Relaxed crystal structures

LiNi2H3 (P-3m1), relaxed in r2SCAN:
{"group": "P-3m1", "cell": {"a": 2.644, "c": 6.483}, "sites": [["Li", "1a", 0, 0, 0], ["Ni", "2d", "2/3", "1/3", 0.3307], ["H", "2d", "1/3", "2/3", 0.2096], ["H", "1b", 0, 0, 0.5]]}

NiH2 (I41/amd), relaxed in r2SCAN:
{"group": "I4_1/amd", "origin": 1, "cell": {"a": 3.214, "c": 7.967}, "sites": [["Ni", "4a", 0, 0, 0], ["H", "8e", 0, 0, 0.2067]]}

LiNi3H4 (Pm-3m), relaxed in r2SCAN:
{"group": "Pm-3m", "cell": {"a": 3.669}, "sites": [["Li", "1a", 0, 0, 0], ["Ni", "3c", 0, 0.5, 0.5], ["H", "1b", 0.5, 0.5, 0.5], ["H", "3d", 0.5, 0, 0]]}

LiNi3H4 (I4/mmm), relaxed in r2SCAN:
{"group": "I4/mmm", "cell": {"a": 3.686, "c": 7.351}, "sites": [["Li", "2a", 0, 0, 0], ["Ni", "2b", 0, 0, 0.5], ["Ni", "4d", 0, 0.5, 0.25], ["H", "4c", 0, 0.5, 0], ["H", "4e", 0, 0, 0.269]]}

Li2Ni3H4 (I4/mmm), relaxed in r2SCAN:
{"group": "I4/mmm", "cell": {"a": 2.651, "c": 17.536}, "sites": [["Ni", "2a", 0, 0, 0], ["Ni", "4e", 0, 0, 0.1968], ["Li", "4e", 0, 0, 0.407], ["H", "4e", 0, 0, 0.0959], ["H", "4e", 0, 0, 0.2984]]}

Li2Ni5H7 (C2/m), relaxed in r2SCAN:
{"group": "C2/m", "cell": {"a": 8.347, "b": 3.689, "c": 5.821, "beta": 98.39}, "sites": [["Ni", "2a", 0, 0, 0], ["Ni", "4i", 0.7099, 0, 0.1369], ["Li", "4i", 0.425, 0, 0.2863], ["Ni", "4i", 0.139, 0, 0.4265], ["H", "2b", 0, 0.5, 0], ["H", "4i", 0.1985, 0, 0.1243], ["H", "4i", 0.9393, 0, 0.3165], ["H", "4i", 0.6701, 0, 0.4152]]}

LiNi3H5 (Cmcm), relaxed in r2SCAN:
{"group": "Cmcm", "cell": {"a": 2.586, "b": 8.559, "c": 10.464}, "sites": [["Ni", "4a", 0, 0, 0], ["Ni", "8f", 0, 0.2697, 0.1086], ["Li", "4c", 0, 0.5384, 0.25], ["H", "4c", 0, 0.2018, 0.25], ["H", "8f", 0, 0.3637, 0.553], ["H", "8f", 0, 0.1062, 0.6335]]}

LiNi3H4 (Pm-3n), relaxed in r2SCAN:
{"group": "Pm-3n", "cell": {"a": 4.749}, "sites": [["Li", "2a", 0, 0, 0], ["Ni", "6c", 0.25, 0, 0.5], ["H", "8e", 0.25, 0.25, 0.25]]}

LiNi2H3 (Immm), relaxed in r2SCAN:
{"group": "Immm", "cell": {"a": 2.568, "b": 3.77, "c": 7.946}, "sites": [["Li", "2a", 0, 0, 0], ["Ni", "4i", 0, 0, 0.3363], ["H", "2d", 0.5, 0, 0.5], ["H", "4j", 0.5, 0, 0.1971]]}

LiNi2H3 (C2/c), relaxed in r2SCAN:
{"group": "C2/c", "cell": {"a": 4.569, "b": 7.936, "c": 4.508, "beta": 110.39}, "sites": [["Li", "4e", 0, 0.084, 0.25], ["Ni", "4e", 0, 0.4138, 0.25], ["Ni", "4e", 0, 0.7499, 0.25], ["H", "4d", 0.25, 0.25, 0.5], ["H", "8f", 0.2183, 0.5995, 0.5181]]}

LiNi2H3 (P3112), relaxed in r2SCAN:
{"group": "P3_112", "cell": {"a": 4.574, "c": 6.339}, "sites": [["Li", "3a", 0.1117, 0.8883, "1/3"], ["Ni", "3a", 0.4414, 0.5586, "1/3"], ["Ni", "3a", 0.7777, 0.2223, "1/3"], ["H", "3b", 0.4499, 0.5501, "5/6"], ["H", "3b", 0.7496, 0.2504, "5/6"], ["H", "3b", 0.1371, 0.8629, "5/6"]]}

LiNi2H3 (C2/m), relaxed in r2SCAN:
{"group": "C2/m", "cell": {"a": 4.7, "b": 7.785, "c": 4.608, "beta": 112.43}, "sites": [["Li", "4g", 0, 0.1659, 0], ["Ni", "2b", 0, 0.5, 0], ["Ni", "2c", 0, 0, 0.5], ["Ni", "4h", 0, 0.6684, 0.5], ["H", "4i", 0.3128, 0, 0.2419], ["H", "8j", 0.2529, 0.344, 0.2966]]}
